Relaxed crystal structures

NdOF (R-3m), relaxed in PBE:
{"group": "R-3m", "cell": {"a": 3.992, "c": 19.938}, "sites": [["Nd", "6c", 0, 0, 0.2414], ["O", "6c", 0, 0, 0.1221], ["F", "6c", 0, 0, 0.3702]]}

NdAlO3 (R-3c), relaxed in PBE:
{"group": "R-3c", "cell": {"a": 5.385, "c": 13.012}, "sites": [["Nd", "6a", 0, 0, 0.25], ["Al", "6b", 0, 0, 0], ["O", "18e", 0.5534, 0, 0.25]]}

VOF (Pmn21), relaxed in PBE:
{"group": "Pmn2_1", "cell": {"a": 3.074, "b": 4.652, "c": 4.68}, "sites": [["V", "2a", 0, 0.2921, 0.005], ["O", "2a", 0, 0.5483, 0.6956], ["F", "2a", 0, 0.9517, 0.3076]]}

W2O5F (P4/mmm), relaxed in PBE:
{"group": "P4/mmm", "cell": {"a": 3.81, "c": 7.902}, "sites": [["W", "2g", 0, 0, 0.2365], ["O", "1a", 0, 0, 0], ["F", "1b", 0, 0, 0.5], ["O", "4i", 0, 0.5, 0.2473]]}

V3O5F (Pmn21), relaxed in PBE:
{"group": "Pmn2_1", "cell": {"a": 8.735, "b": 4.606, "c": 4.614}, "sites": [["V", "2a", 0, 0.2726, 0.985], ["V", "4b", 0.319, 0.2578, 0.0382], ["O", "2a", 0, 0.5627, 0.7078], ["O", "4b", 0.3344, 0.5476, 0.721], ["F", "2a", 0, 0.9521, 0.3188], ["O", "4b", 0.3334, 0.9491, 0.3178]]}

Ru3O5F (Pmn21), relaxed in PBE:
{"group": "Pmn2_1", "cell": {"a": 9.451, "b": 4.565, "c": 4.559}, "sites": [["Ru", "2a", 0, 0.2764, 0.99], ["Ru", "4b", 0.3267, 0.2551, 0.0218], ["O", "2a", 0, 0.566, 0.6998], ["O", "4b", 0.3341, 0.5493, 0.7068], ["F", "2a", 0, 0.954, 0.3141], ["O", "4b", 0.3357, 0.9389, 0.3172]]}

NdCrO3 (Pnma), relaxed in PBE:
{"group": "Pbnm", "cell": {"a": 5.436, "b": 5.563, "c": 7.741}, "sites": [["Nd", "4c", 0.9886, 0.0499, 0.25], ["Cr", "4b", 0.5, 0, 0], ["O", "4c", 0.081, 0.4807, 0.25], ["O", "8d", 0.7084, 0.2901, 0.0432]]}

Re2O5F (P4/mmm), relaxed in PBE:
{"group": "P4/mmm", "cell": {"a": 3.769, "c": 7.813}, "sites": [["Re", "2g", 0, 0, 0.235], ["O", "1a", 0, 0, 0], ["F", "1b", 0, 0, 0.5], ["O", "4i", 0, 0.5, 0.2464]]}

Rh3O5F (Pmn21), relaxed in PBE:
{"group": "Pmn2_1", "cell": {"a": 9.394, "b": 4.591, "c": 4.57}, "sites": [["Rh", "2a", 0, 0.2718, 0.993], ["Rh", "4b", 0.3272, 0.2526, 0.0206], ["O", "2a", 0, 0.57, 0.7056], ["O", "4b", 0.3342, 0.5571, 0.7127], ["F", "2a", 0, 0.9488, 0.3118], ["O", "4b", 0.335, 0.9373, 0.3191]]}

Mo3O5F (Pmn21), relaxed in PBE:
{"group": "Pmn2_1", "cell": {"a": 8.155, "b": 5.019, "c": 5.015}, "sites": [["Mo", "2a", 0, 0.27, 0.993], ["Mo", "4b", 0.3219, 0.2547, 0.0223], ["O", "2a", 0, 0.5388, 0.7296], ["O", "4b", 0.3329, 0.5275, 0.7333], ["F", "2a", 0, 0.9738, 0.2963], ["O", "4b", 0.3335, 0.9657, 0.2921]]}

Ru3O5F (Cmmm), relaxed in PBE:
{"group": "Cmmm", "cell": {"a": 6.521, "b": 6.337, "c": 9.512}, "sites": [["Ru", "2a", 0, 0, 0], ["Ru", "4k", 0, 0, 0.3339], ["Ru", "2c", 0.5, 0, 0.5], ["Ru", "4l", 0, 0.5, 0.182], ["F", "4g", 0.3072, 0, 0], ["O", "8o", 0.3055, 0, 0.3372], ["O", "4j", 0, 0.1943, 0.5], ["O", "8n", 0, 0.1948, 0.165]]}

NdBO3 (Pnma), relaxed in PBE:
{"group": "Pmcn", "cell": {"a": 5.082, "b": 8.142, "c": 5.817}, "sites": [["Nd", "4c", 0.25, 0.415, 0.7576], ["B", "4c", 0.25, 0.7623, 0.9197], ["O", "4c", 0.25, 0.9307, 0.9048], ["O", "8d", 0.4845, 0.6764, 0.9149]]}
